Relaxed structures from a DFT study of Cr on Ta's site in Ta2O5 (C2/c)

They can include metastable forms and reference structures, such as a clean host or a free molecule. Learned potentials proposed many of the starting structures, and made any amorphous part.

A periodic cell (CrO50Ta19, charge +1), relaxed in r2SCAN:
70
Lattice="6.4114 -7.3006 0.0282 -7.7548 -2.4335 5.341 -5.068 -7.3006 -5.3974" pbc="T T T"
Ta -0.784 -13.378 -4.135
Ta -3.633 -10.937 -3.973
O -5.257 -6.706 -4.032
Cr -3.66 -6.101 -4.005
O -1.768 -14.94 -3.382
O -1.79 -10.071 -3.377
O -4.308 -9.473 -2.851
O 2.213 -12.023 -2.838
O -0.762 -12.427 -2.572
O -7.193 -10.008 -2.575
O -0.75 -7.586 -2.542
O -3.28 -11.822 -2.043
O 3.137 -9.417 -2.001
O -3.282 -6.958 -2.02
Ta -7.847 -8.512 -1.474
Ta -1.467 -6.085 -1.475
Ta -1.404 -10.908 -1.419
O 0.375 -10.26 -1.358
O -6.085 -7.794 -1.38
O 0.325 -5.364 -1.355
Ta -4.235 -13.3 -1.298
O -6.059 -12.709 -1.337
Ta 2.159 -10.988 -1.289
Ta -4.288 -8.468 -1.302
Ta 2.097 -6.054 -1.257
O -2.513 -14.28 -0.695
O -8.903 -11.799 -0.704
O -2.454 -9.39 -0.704
O 3.961 -6.956 -0.665
O -2.443 -4.515 -0.687
O -4.961 -10.007 -0.173
O -4.954 -5.157 -0.175
O 1.441 -7.542 -0.114
O 1.447 -2.641 -0.121
O -4.984 -14.936 0.017
O -7.822 -14.346 0.094
O -1.474 -11.927 0.107
O -7.922 -9.463 0.112
O -1.467 -7.03 0.121
O -1.439 -2.15 0.148
O -3.958 -2.788 0.645
O -3.979 -12.549 0.663
O -3.967 -7.657 0.664
O 2.491 -5.199 0.706
O -10.487 -9.91 0.769
Ta -8.486 -10.986 1.235
Ta -2.105 -8.523 1.242
Ta -8.544 -6.141 1.24
Ta -2.106 -3.671 1.239
O -6.744 -11.677 1.322
O -0.334 -9.245 1.323
O -6.751 -6.816 1.301
O -0.328 -4.375 1.339
Ta -4.949 -10.947 1.396
Ta 1.444 -8.55 1.418
Ta -4.973 -6.123 1.392
O -9.558 -7.667 1.949
O -3.134 -10.081 1.978
O -3.144 -5.2 2.001
O -5.645 -9.477 2.53
O -5.681 -4.593 2.496
O 0.766 -7.082 2.612
O -2.124 -7.552 2.81
O -8.523 -5.137 2.784
O -4.633 -6.943 3.358
O -4.633 -2.096 3.353
Ta -2.789 -10.939 3.931
Ta -2.786 -6.054 3.925
O -1.02 -10.211 4.023
Ta -5.659 -3.633 4.031

A periodic cell (CrO50Ta19, charge -1, atomic moments summing to 1.8 μB), relaxed in r2SCAN:
70
Lattice="6.4114 -7.3006 0.0282 -7.7548 -2.4335 5.341 -5.068 -7.3006 -5.3974" pbc="T T T"
Ta -0.661 -13.447 -4.119
Ta -3.625 -10.996 -3.967
O -5.309 -6.725 -4.032
Cr -3.583 -6.005 -3.92
O -1.764 -14.959 -3.389
O -1.805 -10.085 -3.378
O 2.137 -11.925 -2.841
O -4.308 -9.492 -2.837
O -0.779 -12.438 -2.56
O -7.173 -10.014 -2.583
O -0.761 -7.573 -2.549
O -3.275 -6.949 -2.055
O -3.308 -11.856 -2.006
O 3.124 -9.391 -1.998
Ta -7.838 -8.509 -1.477
Ta -1.468 -6.073 -1.47
Ta -1.438 -10.953 -1.45
O 0.332 -10.242 -1.355
O -6.073 -7.783 -1.393
O 0.326 -5.366 -1.355
O -6.067 -12.707 -1.331
Ta 2.115 -10.959 -1.288
Ta -4.281 -8.47 -1.313
Ta -4.288 -13.404 -1.241
Ta 2.102 -6.053 -1.226
O -2.456 -14.269 -0.691
O -8.871 -11.831 -0.729
O -2.462 -9.388 -0.711
O 3.966 -6.952 -0.652
O -2.46 -4.517 -0.701
O -4.972 -9.973 -0.161
O -4.971 -5.131 -0.161
O -4.903 -14.936 -0.08
O 1.444 -7.566 -0.128
O 1.425 -2.707 -0.127
O -7.858 -14.339 0.105
O -1.456 -11.908 0.127
O -7.836 -9.457 0.098
O -1.461 -7.025 0.113
O -1.447 -2.161 0.13
O -10.356 -10.079 0.619
O -3.959 -12.503 0.683
O -3.962 -7.629 0.662
O 2.456 -5.212 0.69
O -3.957 -2.783 0.656
Ta -8.59 -10.941 1.205
Ta -2.13 -8.531 1.235
Ta -8.541 -6.111 1.231
Ta -2.117 -3.676 1.237
O -6.776 -11.648 1.288
O -0.342 -9.228 1.325
O -6.753 -6.801 1.314
O -0.346 -4.386 1.333
Ta -5.009 -10.954 1.39
Ta 1.443 -8.543 1.437
Ta -4.987 -6.075 1.425
O -3.133 -10.072 1.987
O -9.545 -7.641 1.951
O -3.121 -5.211 1.99
O -5.633 -9.472 2.548
O 0.774 -7.062 2.574
O -5.628 -4.6 2.564
O -2.118 -7.561 2.804
O -8.52 -5.134 2.795
O -4.618 -2.095 3.344
O -4.623 -6.961 3.352
Ta -2.804 -10.935 3.921
Ta -2.792 -6.068 3.941
O -1.03 -10.213 4.007
Ta -5.672 -3.586 4.147

A periodic cell (CrO50Ta19, charge -3, atomic moments summing to 3.5 μB), relaxed in r2SCAN:
70
Lattice="6.4114 -7.3006 0.0282 -7.7548 -2.4335 5.341 -5.068 -7.3006 -5.3974" pbc="T T T"
Ta -0.639 -13.452 -4.146
O -5.357 -6.794 -4.051
Ta -3.631 -11.024 -3.931
Cr -3.559 -6.083 -3.861
O -1.766 -14.957 -3.39
O -1.796 -10.079 -3.388
O 2.119 -11.89 -2.834
O -4.306 -9.477 -2.844
O -0.756 -12.446 -2.563
O -7.171 -10.01 -2.581
O -0.77 -7.56 -2.557
O -3.286 -11.837 -2.025
O 3.125 -9.381 -1.994
O -3.286 -6.943 -1.999
Ta -1.47 -10.996 -1.464
Ta -7.839 -8.504 -1.48
Ta -1.466 -6.043 -1.474
O -6.083 -12.64 -1.378
O 0.305 -10.239 -1.362
O -6.073 -7.788 -1.376
Ta 2.082 -10.958 -1.297
Ta -4.281 -8.477 -1.301
O 0.332 -5.354 -1.34
Ta -4.368 -13.5 -1.171
Ta 2.102 -6.047 -1.218
O -2.427 -14.261 -0.695
O -8.87 -11.835 -0.741
O -2.46 -9.39 -0.706
O 3.978 -6.946 -0.668
O -2.467 -4.498 -0.706
O -4.969 -9.973 -0.156
O -4.964 -14.89 -0.143
O 1.456 -7.575 -0.134
O -4.975 -5.121 -0.145
O 1.431 -2.706 -0.104
O -7.846 -14.323 0.094
O -1.447 -11.901 0.139
O -7.827 -9.462 0.094
O -1.447 -7.024 0.115
O -1.446 -2.16 0.124
O -10.333 -10.094 0.609
O -3.956 -12.503 0.675
O -3.958 -7.631 0.674
O 2.461 -5.206 0.679
O -3.957 -2.776 0.673
Ta -8.588 -10.943 1.208
Ta -2.116 -8.522 1.211
Ta -8.539 -6.13 1.22
Ta -2.126 -3.66 1.223
O -6.766 -11.645 1.296
O -0.336 -9.226 1.329
O -6.752 -6.81 1.314
O -0.354 -4.379 1.328
Ta -5.003 -10.951 1.405
Ta -4.987 -6.077 1.442
Ta 1.447 -8.525 1.454
O -3.127 -10.065 1.988
O -9.53 -7.644 1.959
O -3.12 -5.209 1.974
O -5.636 -9.465 2.54
O 0.778 -7.045 2.555
O -5.632 -4.608 2.573
O -2.112 -7.558 2.796
O -8.521 -5.138 2.787
O -4.615 -2.096 3.348
O -4.61 -6.961 3.355
Ta -2.8 -10.941 3.901
Ta -2.777 -6.06 3.923
O -1.023 -10.231 3.996
Ta -5.665 -3.604 4.175

A periodic cell (CrO50Ta19, charge -2, atomic moments summing to 2.7 μB), relaxed in r2SCAN:
70
Lattice="6.4114 -7.3006 0.0282 -7.7548 -2.4335 5.341 -5.068 -7.3006 -5.3974" pbc="T T T"
Ta -0.633 -13.455 -4.135
O -5.342 -6.777 -4.057
Ta -3.631 -11.022 -3.935
Cr -3.551 -6.074 -3.865
O -1.761 -14.961 -3.392
O -1.799 -10.079 -3.386
O 2.132 -11.909 -2.825
O -4.313 -9.481 -2.838
O -0.759 -12.447 -2.563
O -7.17 -10.007 -2.588
O -0.763 -7.566 -2.552
O -3.287 -11.837 -2.024
O 3.127 -9.379 -1.997
O -3.274 -6.95 -2.005
Ta -1.472 -10.992 -1.463
Ta -7.846 -8.497 -1.472
Ta -1.474 -6.062 -1.464
O -6.089 -12.645 -1.375
O 0.31 -10.247 -1.371
O -6.073 -7.787 -1.378
O 0.327 -5.367 -1.351
Ta 2.088 -10.952 -1.302
Ta -4.285 -8.476 -1.304
Ta -4.365 -13.498 -1.181
Ta 2.102 -6.049 -1.225
O -2.422 -14.25 -0.697
O -8.861 -11.829 -0.735
O -2.462 -9.389 -0.702
O 3.967 -6.951 -0.666
O -2.46 -4.512 -0.701
O -4.971 -9.974 -0.153
O -4.974 -5.126 -0.152
O -4.955 -14.881 -0.139
O 1.453 -7.576 -0.14
O 1.436 -2.704 -0.105
O -7.861 -14.328 0.096
O -1.444 -11.899 0.142
O -7.826 -9.458 0.096
O -1.449 -7.022 0.118
O -1.447 -2.157 0.124
O -10.328 -10.095 0.605
O -3.952 -12.495 0.676
O -3.958 -7.628 0.674
O 2.441 -5.214 0.675
O -3.954 -2.778 0.668
Ta -8.589 -10.942 1.208
Ta -2.12 -8.535 1.226
Ta -8.54 -6.118 1.224
Ta -2.132 -3.662 1.235
O -6.768 -11.651 1.288
O -0.337 -9.227 1.329
O -6.751 -6.802 1.322
O -0.355 -4.378 1.32
Ta -5.006 -10.96 1.397
Ta 1.446 -8.524 1.449
Ta -4.987 -6.073 1.428
O -3.128 -10.071 1.985
O -9.518 -7.637 1.96
O -3.127 -5.208 1.984
O -5.631 -9.467 2.542
O 0.779 -7.046 2.55
O -5.626 -4.603 2.571
O -2.116 -7.558 2.795
O -8.52 -5.133 2.79
O -4.626 -6.961 3.35
O -4.613 -2.094 3.347
Ta -2.8 -10.937 3.915
Ta -2.78 -6.058 3.933
O -1.026 -10.22 4
Ta -5.67 -3.6 4.168

A periodic cell (CrO50Ta19, atomic moments summing to 0.9 μB), relaxed in r2SCAN:
70
Lattice="6.4114 -7.3006 0.0282 -7.7548 -2.4335 5.341 -5.068 -7.3006 -5.3974" pbc="T T T"
Ta -0.677 -13.436 -4.112
Ta -3.621 -10.968 -3.998
O -5.279 -6.731 -4.012
Cr -3.606 -6.02 -3.936
O -1.768 -14.947 -3.388
O -1.8 -10.084 -3.377
O 2.147 -11.974 -2.829
O -4.302 -9.488 -2.847
O -0.778 -12.432 -2.562
O -7.182 -10.011 -2.583
O -0.755 -7.577 -2.543
O -3.274 -6.949 -2.076
O -3.298 -11.828 -2.034
O 3.123 -9.406 -2.007
Ta -7.836 -8.511 -1.48
Ta -1.456 -6.078 -1.465
Ta -1.411 -10.92 -1.443
O 0.355 -10.239 -1.353
O -6.073 -7.782 -1.398
O 0.33 -5.362 -1.353
Ta -4.235 -13.31 -1.287
O -6.055 -12.728 -1.32
Ta 2.135 -10.967 -1.276
Ta -4.281 -8.47 -1.316
Ta 2.107 -6.051 -1.227
O -2.497 -14.278 -0.688
O -8.879 -11.827 -0.723
O -2.457 -9.386 -0.719
O -2.454 -4.52 -0.695
O 3.966 -6.957 -0.649
O -4.964 -9.985 -0.169
O -4.968 -5.139 -0.164
O 1.421 -2.702 -0.158
O 1.44 -7.55 -0.111
O -4.922 -14.947 0.019
O -7.836 -14.357 0.102
O -1.485 -11.915 0.11
O -7.853 -9.449 0.101
O -1.47 -7.03 0.114
O -1.449 -2.163 0.129
O -10.392 -10.057 0.643
O -3.962 -2.786 0.647
O -3.991 -12.544 0.67
O -3.964 -7.635 0.659
O 2.478 -5.204 0.698
Ta -8.591 -10.933 1.208
Ta -2.133 -8.531 1.243
Ta -8.54 -6.123 1.231
Ta -2.105 -3.679 1.239
O -6.784 -11.64 1.289
O -0.343 -9.229 1.321
O -6.754 -6.803 1.307
O -0.335 -4.385 1.342
Ta -5.014 -10.951 1.392
Ta 1.44 -8.551 1.433
Ta -4.983 -6.083 1.422
O -3.138 -10.079 1.98
O -9.562 -7.654 1.952
O -3.121 -5.21 1.995
O -5.634 -4.594 2.549
O -5.636 -9.476 2.551
O 0.763 -7.082 2.616
O -2.119 -7.562 2.808
O -8.527 -5.136 2.785
O -4.621 -2.089 3.347
O -4.62 -6.958 3.356
Ta -2.802 -10.936 3.92
Ta -2.79 -6.065 3.942
O -1.031 -10.207 4.01
Ta -5.669 -3.588 4.12

A periodic cell (CrO120Ta47, charge +1), relaxed in r2SCAN:
168
Lattice="-12.8228 0 -0.0563 -3.7247 7.3006 -10.7666 -3.7247 -7.3006 -10.7666" pbc="T T T"
O -17.928 -0.175 -20.755
O -7.62 0.585 -20.163
O -10.54 -0.345 -19.559
O -13.062 0.28 -19.026
O -15.945 -0.286 -18.731
O -12.066 -2.078 -18.178
O -18.474 0.348 -18.211
Ta -16.669 1.22 -17.667
Ta -10.223 -1.195 -17.587
O -14.872 1.935 -17.566
O -8.451 -0.478 -17.524
Ta -13.098 1.253 -17.46
Ta -6.663 -1.164 -17.431
O -17.66 -2.087 -16.889
O -11.249 0.35 -16.859
O -17.648 2.78 -16.889
O -13.764 -0.259 -16.356
O -7.34 -2.687 -16.296
O -7.341 2.145 -16.311
O -16.655 0.273 -16.073
O -10.226 -2.158 -16.02
O -10.231 2.706 -16.034
O -12.742 -2.764 -15.49
O -6.335 -0.344 -15.464
O -12.751 2.092 -15.506
Ta -17.319 3.628 -14.953
Ta -10.898 -3.663 -14.91
Ta -17.31 -1.22 -14.949
Ta -10.903 1.204 -14.915
O -15.539 2.929 -14.858
O -9.124 -4.361 -14.81
O -15.531 -1.928 -14.848
Ta -13.76 -1.205 -14.789
O -9.131 0.497 -14.815
Ta -13.762 3.621 -14.77
Ta -7.341 -3.654 -14.741
Ta -7.349 1.197 -14.729
O -11.918 -0.341 -14.172
O -11.943 4.543 -14.171
O -5.494 -2.779 -14.139
O -5.512 2.09 -14.15
O -14.471 5.151 -13.661
O -14.444 -4.629 -13.574
O -8.007 -2.163 -13.607
O -14.421 0.281 -13.649
O -8.025 2.703 -13.617
O -17.314 -5.143 -13.379
O -17.312 -0.261 -13.374
O -10.926 2.187 -13.352
O -17.319 4.595 -13.381
O -10.917 -2.692 -13.34
O -6.992 -4.523 -12.773
O -13.429 -2.07 -12.823
O -6.998 0.347 -12.781
O -13.431 2.801 -12.812
O -7.007 5.208 -12.793
Ta -11.571 -6.071 -12.229
Ta -5.148 -3.636 -12.212
Ta -11.541 -1.178 -12.217
Ta -5.161 1.241 -12.2
O -16.206 1.945 -12.164
Ta -11.59 3.686 -12.23
Ta -5.169 6.092 -12.211
Ta -8.007 -6.071 -12.059
O -9.798 -5.373 -12.113
Ta -14.362 -3.554 -12.077
O -16.183 -2.973 -12.124
O -9.778 -0.487 -12.117
Ta -14.432 1.239 -12.073
O -9.809 4.378 -12.137
Ta -14.455 6.098 -12.113
Ta -7.998 -1.2 -12.039
Ta -8.029 3.667 -12.049
O -12.64 -4.54 -11.48
O -6.165 -2.097 -11.455
O -12.585 0.355 -11.496
O -6.183 2.784 -11.463
O -12.626 5.251 -11.467
O -15.091 -0.277 -10.962
O -8.676 -2.709 -10.928
O -8.692 2.17 -10.925
O -15.096 4.665 -10.918
O -8.678 7.035 -10.926
O -15.111 -5.203 -10.768
O -11.608 -2.186 -10.678
O -11.59 2.719 -10.665
O -11.639 -7.027 -10.645
O -5.108 -4.625 -10.64
O -5.162 0.271 -10.631
O -5.164 5.145 -10.629
O -7.626 -5.217 -10.082
O -14.106 -2.816 -10.12
O -7.671 -0.346 -10.091
O -14.092 2.098 -10.133
O -7.672 4.522 -10.101
Ta -5.832 -6.077 -9.526
O -10.459 -4.375 -9.456
Ta -12.255 -3.704 -9.521
Ta -5.829 -1.226 -9.509
O -10.473 0.504 -9.454
Ta -12.251 1.206 -9.545
Ta -5.834 3.634 -9.515
Ta -12.201 6.047 -9.525
Cr -15.127 -6.105 -9.428
Ta -8.688 -3.662 -9.354
O -4.055 -1.943 -9.42
Ta -15.108 -1.23 -9.382
Ta -8.693 1.202 -9.357
O -4.055 2.93 -9.434
Ta -15.108 3.64 -9.375
O -10.452 5.357 -9.441
Ta -8.661 6.073 -9.358
O -13.267 -5.231 -8.819
O -6.842 -2.78 -8.774
O -13.263 -0.348 -8.814
O -6.851 2.091 -8.773
O -13.264 4.536 -8.806
O -15.672 -4.721 -8.296
O -9.353 -2.166 -8.243
O -2.951 0.267 -8.218
O -9.358 2.702 -8.233
O -2.96 5.136 -8.212
O -5.811 -5.142 -7.956
O -12.242 -2.708 -7.974
O -12.254 2.174 -7.98
O -5.835 -0.267 -7.937
O -5.84 4.602 -7.947
O -14.756 -2.115 -7.46
O -8.323 -4.519 -7.418
O -8.348 0.349 -7.408
O -14.76 2.786 -7.447
Ta -12.92 -1.202 -6.866
Ta -12.918 3.673 -6.851
Ta -6.494 -3.615 -6.826
O -4.699 -2.968 -6.778
O -11.142 -0.494 -6.772
Ta -6.506 1.242 -6.828
O -11.138 4.378 -6.767
Ta -2.92 -3.693 -6.69
Ta -9.367 -1.19 -6.676
O -4.729 1.945 -6.737
Ta -9.36 3.679 -6.672
Ta -2.954 1.24 -6.647
O -7.514 -2.081 -6.089
O -13.937 0.343 -6.131
O -7.525 2.784 -6.082
O -10.029 -2.7 -5.562
O -3.627 -0.268 -5.538
O -10.039 2.186 -5.535
O -12.925 -2.162 -5.295
O -6.516 0.28 -5.253
O -12.919 2.7 -5.291
O -2.616 -2.797 -4.738
O -9.026 -0.337 -4.724
O -2.606 2.088 -4.705
Ta -13.593 1.191 -4.182
O -5.408 -1.939 -4.064
Ta -7.178 -1.227 -4.148
O -11.813 0.491 -4.085
Ta -3.62 -1.252 -3.983
Ta -10.042 1.204 -3.983
O -1.79 -0.355 -3.395
O -8.2 2.093 -3.386
O -4.29 0.26 -2.85
O -7.19 -0.27 -2.563
O -9.704 0.347 -2.019
O -12.502 -0.474 -1.396
O -2.443 0.346 -0.695

A periodic cell (CrO120Ta47, charge -1, atomic moments summing to 1.8 μB), relaxed in r2SCAN:
168
Lattice="-12.8228 0 -0.0563 -3.7247 7.3006 -10.7666 -3.7247 -7.3006 -10.7666" pbc="T T T"
O -17.795 -0.346 -20.912
O -7.687 0.564 -20.167
O -10.553 -0.349 -19.545
O -13.083 0.276 -18.995
O -15.968 -0.273 -18.73
O -12.08 -2.084 -18.181
O -18.484 0.359 -18.243
Ta -16.673 1.234 -17.658
Ta -10.241 -1.181 -17.608
Ta -6.674 -1.157 -17.453
O -8.462 -0.482 -17.518
O -14.886 1.94 -17.541
Ta -13.108 1.25 -17.427
O -17.666 -2.075 -16.903
O -11.26 0.349 -16.852
O -17.667 2.786 -16.887
O -7.339 -2.68 -16.305
O -13.767 -0.265 -16.309
O -7.354 2.161 -16.304
O -16.667 0.279 -16.071
O -10.242 -2.158 -16.039
O -10.24 2.7 -16.025
O -12.749 -2.78 -15.496
O -6.345 -0.338 -15.478
O -12.759 2.1 -15.483
Ta -17.323 -1.222 -14.956
Ta -10.898 -3.662 -14.921
O -15.551 -1.938 -14.851
Ta -10.925 1.205 -14.907
Ta -17.33 3.632 -14.948
O -9.122 -4.363 -14.834
O -9.142 0.5 -14.818
O -15.55 2.937 -14.841
Ta -7.344 -3.65 -14.747
Ta -13.77 -1.243 -14.747
Ta -7.365 1.201 -14.734
Ta -13.783 3.666 -14.725
O -5.507 -2.773 -14.151
O -11.935 -0.35 -14.166
O -11.914 4.522 -14.17
O -5.52 2.087 -14.148
O -14.432 -4.618 -13.619
O -8.022 -2.162 -13.614
O -14.439 0.259 -13.63
O -8.025 2.705 -13.609
O -14.413 5.146 -13.595
O -17.316 -5.134 -13.38
O -17.325 -0.266 -13.379
O -17.327 4.596 -13.374
O -10.909 -2.703 -13.347
O -10.915 2.166 -13.337
O -6.997 -4.516 -12.789
O -13.43 -2.114 -12.796
O -7.013 0.346 -12.782
O -13.419 2.777 -12.799
O -7.009 5.213 -12.782
Ta -11.556 -6.07 -12.237
Ta -5.169 -3.638 -12.198
Ta -11.589 -1.213 -12.22
Ta -5.172 1.235 -12.204
O -16.216 1.937 -12.162
Ta -11.582 3.679 -12.219
Ta -5.167 6.098 -12.204
O -9.783 -5.353 -12.147
O -16.198 -2.969 -12.129
O -9.809 -0.502 -12.132
Ta -14.438 1.234 -12.066
O -9.802 4.376 -12.133
Ta -8.005 -6.057 -12.028
Ta -14.425 -3.678 -12.027
Ta -8.032 -1.202 -12.042
Ta -8.027 3.674 -12.039
Ta -14.449 6.159 -12.012
O -12.585 -4.531 -11.482
O -6.179 -2.086 -11.464
O -12.598 0.341 -11.485
O -6.186 2.781 -11.462
O -12.593 5.212 -11.491
O -15.106 -0.27 -10.951
O -15.117 4.599 -10.957
O -15.037 -5.2 -10.869
O -8.688 -2.704 -10.926
O -8.695 2.164 -10.927
O -8.683 7.04 -10.926
O -11.55 -7.018 -10.666
O -11.581 -2.176 -10.656
O -11.58 2.702 -10.655
O -5.162 -4.602 -10.635
O -5.173 0.268 -10.635
O -5.167 5.139 -10.629
O -7.662 -5.208 -10.103
O -14.08 -2.776 -10.11
O -7.68 -0.347 -10.097
O -14.093 2.085 -10.123
O -7.685 4.524 -10.095
Ta -12.307 6.106 -9.557
Ta -5.721 -6.142 -9.509
O -10.466 -4.38 -9.45
Ta -12.251 -3.69 -9.526
Ta -5.838 -1.24 -9.517
Ta -12.25 1.2 -9.543
Ta -5.845 3.639 -9.513
O -10.489 5.397 -9.469
Ta -8.679 -3.696 -9.367
O -4.061 -1.94 -9.422
Ta -15.106 -1.24 -9.382
O -10.474 0.492 -9.45
Ta -8.697 1.197 -9.358
O -4.069 2.926 -9.426
Ta -15.114 3.634 -9.393
Ta -8.717 6.076 -9.356
Cr -15.061 -6.014 -9.341
O -13.266 -5.212 -8.81
O -6.85 -2.781 -8.779
O -13.265 -0.345 -8.804
O -6.858 2.088 -8.78
O -13.275 4.522 -8.806
O -2.929 -4.611 -8.243
O -9.357 -2.173 -8.243
O -2.952 0.269 -8.215
O -9.368 2.702 -8.243
O -2.966 5.13 -8.221
O -12.244 -2.706 -7.966
O -5.839 -0.265 -7.952
O -12.254 2.168 -7.975
O -5.833 -5.139 -7.948
O -5.844 4.595 -7.941
O -8.356 -4.522 -7.409
O -14.758 -2.087 -7.443
O -8.349 0.347 -7.414
O -14.764 2.781 -7.442
Ta -12.916 -1.201 -6.86
Ta -12.925 3.68 -6.868
Ta -6.496 -3.651 -6.84
O -11.14 -0.496 -6.77
Ta -6.51 1.236 -6.834
O -11.146 4.377 -6.769
Ta -2.949 -3.661 -6.689
O -4.729 -2.935 -6.749
Ta -9.361 -1.211 -6.679
O -4.733 1.943 -6.743
Ta -9.37 3.673 -6.675
Ta -2.956 1.238 -6.648
O -7.523 -2.091 -6.095
O -13.937 0.349 -6.124
O -7.526 2.783 -6.099
O -10.034 2.171 -5.555
O -10.042 -2.692 -5.545
O -3.627 -0.262 -5.53
O -12.924 -2.16 -5.287
O -6.508 0.27 -5.267
O -12.929 2.709 -5.299
O -2.614 -2.778 -4.705
O -9.016 -0.343 -4.728
O -2.609 2.092 -4.707
Ta -7.181 -1.242 -4.155
Ta -13.59 1.2 -4.182
O -5.402 -1.939 -4.059
O -11.813 0.497 -4.091
Ta -3.624 -1.237 -3.967
Ta -10.034 1.199 -3.986
O -1.781 -0.346 -3.385
O -8.191 2.094 -3.418
O -4.276 0.265 -2.831
O -7.172 -0.268 -2.587
O -9.679 0.353 -2.05
O -12.5 -0.478 -1.413
O -2.434 0.348 -0.686

A periodic cell (CrO120Ta47, charge -2, atomic moments summing to 2.7 μB), relaxed in r2SCAN:
168
Lattice="-12.8228 0 -0.0563 -3.7247 7.3006 -10.7666 -3.7247 -7.3006 -10.7666" pbc="T T T"
O -17.775 -0.38 -20.924
O -7.736 0.511 -20.182
O -10.566 -0.36 -19.538
O -13.095 0.26 -18.984
O -15.975 -0.285 -18.726
O -12.081 -2.096 -18.178
O -18.488 0.341 -18.187
Ta -10.246 -1.186 -17.611
Ta -16.678 1.229 -17.648
O -8.468 -0.493 -17.505
O -14.889 1.925 -17.52
Ta -6.684 -1.176 -17.437
Ta -13.118 1.225 -17.406
O -17.67 -2.091 -16.893
O -17.669 2.78 -16.879
O -11.256 0.341 -16.849
O -7.347 -2.697 -16.3
O -13.755 -0.28 -16.284
O -7.358 2.158 -16.291
O -16.667 0.268 -16.058
O -10.248 -2.171 -16.042
O -10.243 2.691 -16.02
O -12.752 -2.799 -15.498
O -6.352 -0.352 -15.466
O -12.759 2.094 -15.476
Ta -17.324 -1.232 -14.952
Ta -10.9 -3.672 -14.921
O -15.557 -1.954 -14.853
Ta -10.928 1.195 -14.901
Ta -17.341 3.629 -14.944
O -9.126 -4.382 -14.838
O -9.144 0.491 -14.815
O -15.557 2.931 -14.834
Ta -7.352 -3.663 -14.738
Ta -13.773 -1.278 -14.71
Ta -7.368 1.192 -14.728
Ta -13.79 3.659 -14.719
O -5.52 -2.781 -14.153
O -11.935 -0.352 -14.173
O -11.915 4.507 -14.167
O -5.522 2.078 -14.142
O -14.43 -4.617 -13.644
O -8.034 -2.173 -13.612
O -14.453 0.255 -13.627
O -8.028 2.699 -13.603
O -14.41 5.135 -13.595
O -17.324 -5.136 -13.38
O -17.333 -0.276 -13.374
O -17.331 4.587 -13.365
O -10.896 -2.721 -13.348
O -10.914 2.156 -13.329
O -7.01 -4.524 -12.792
O -13.412 -2.106 -12.811
O -7.025 0.338 -12.776
O -13.423 2.766 -12.795
O -7.013 5.209 -12.773
Ta -11.567 -6.067 -12.232
O -9.79 -5.361 -12.152
Ta -5.171 -3.627 -12.199
O -16.23 -2.923 -12.163
Ta -11.641 -1.251 -12.222
Ta -5.182 1.222 -12.201
O -16.227 1.927 -12.157
Ta -11.584 3.668 -12.217
Ta -5.169 6.095 -12.201
O -9.836 -0.519 -12.147
Ta -14.446 1.224 -12.064
O -9.804 4.369 -12.129
Ta -8.013 -6.059 -12.024
Ta -14.51 -3.784 -11.968
Ta -8.069 -1.205 -12.041
Ta -8.029 3.667 -12.034
Ta -14.447 6.153 -12.007
O -12.56 -4.528 -11.483
O -6.196 -2.089 -11.462
O -12.61 0.336 -11.479
O -6.19 2.773 -11.46
O -12.59 5.197 -11.492
O -15.121 4.586 -10.958
O -15.096 -5.172 -10.938
O -8.704 -2.705 -10.917
O -15.114 -0.274 -10.944
O -8.7 2.156 -10.924
O -8.688 7.03 -10.924
O -11.546 -7.03 -10.666
O -11.582 2.692 -10.65
O -5.182 -4.596 -10.637
O -11.582 -2.175 -10.64
O -5.18 0.259 -10.631
O -5.171 5.128 -10.63
O -7.697 -5.21 -10.114
O -14.088 -2.784 -10.115
O -7.691 -0.354 -10.097
O -14.097 2.08 -10.118
O -7.685 4.516 -10.092
Ta -12.297 6.095 -9.553
Ta -5.71 -6.155 -9.521
Ta -12.258 -3.705 -9.53
Ta -5.85 -1.255 -9.522
Ta -12.256 1.188 -9.544
Ta -5.848 3.63 -9.511
O -10.482 5.379 -9.466
O -10.474 -4.388 -9.441
Ta -8.688 -3.707 -9.36
O -4.069 -1.947 -9.423
Ta -15.11 -1.255 -9.381
O -10.479 0.483 -9.446
Ta -8.703 1.189 -9.355
O -4.071 2.919 -9.423
Ta -15.116 3.629 -9.39
Ta -8.717 6.072 -9.35
Cr -15.031 -6.093 -9.282
O -13.243 -5.222 -8.794
O -6.861 -2.79 -8.779
O -13.272 -0.354 -8.802
O -6.861 2.078 -8.782
O -13.274 4.51 -8.803
O -2.939 -4.612 -8.226
O -9.365 -2.178 -8.234
O -2.958 0.26 -8.213
O -9.37 2.697 -8.246
O -2.964 5.126 -8.218
O -12.254 -2.712 -7.966
O -5.849 -0.276 -7.957
O -12.26 2.155 -7.974
O -5.839 -5.146 -7.945
O -5.842 4.584 -7.94
O -8.37 -4.537 -7.404
O -14.764 -2.087 -7.442
O -8.354 0.34 -7.414
O -14.769 2.772 -7.439
Ta -12.919 -1.215 -6.861
Ta -12.93 3.669 -6.867
Ta -6.497 -3.676 -6.845
O -11.145 -0.506 -6.764
Ta -6.513 1.224 -6.834
O -11.149 4.365 -6.768
Ta -2.958 -3.671 -6.696
O -4.74 -2.938 -6.744
Ta -9.361 -1.22 -6.67
O -4.736 1.93 -6.745
Ta -9.373 3.66 -6.672
Ta -2.957 1.225 -6.645
O -7.532 -2.104 -6.094
O -13.942 0.34 -6.121
O -7.528 2.77 -6.104
O -10.036 2.151 -5.569
O -10.052 -2.701 -5.54
O -3.631 -0.272 -5.528
O -12.928 -2.167 -5.283
O -6.508 0.258 -5.269
O -12.931 2.697 -5.297
O -2.615 -2.78 -4.682
O -9.018 -0.35 -4.723
O -2.614 2.083 -4.703
Ta -7.194 -1.248 -4.153
Ta -13.595 1.192 -4.177
O -5.409 -1.946 -4.055
O -11.82 0.486 -4.089
Ta -3.635 -1.245 -3.961
Ta -10.047 1.21 -3.976
O -1.785 -0.353 -3.378
O -8.189 2.081 -3.42
O -4.28 0.257 -2.828
O -7.177 -0.276 -2.587
O -9.681 0.346 -2.048
O -12.499 -0.49 -1.416
O -2.444 0.341 -0.686
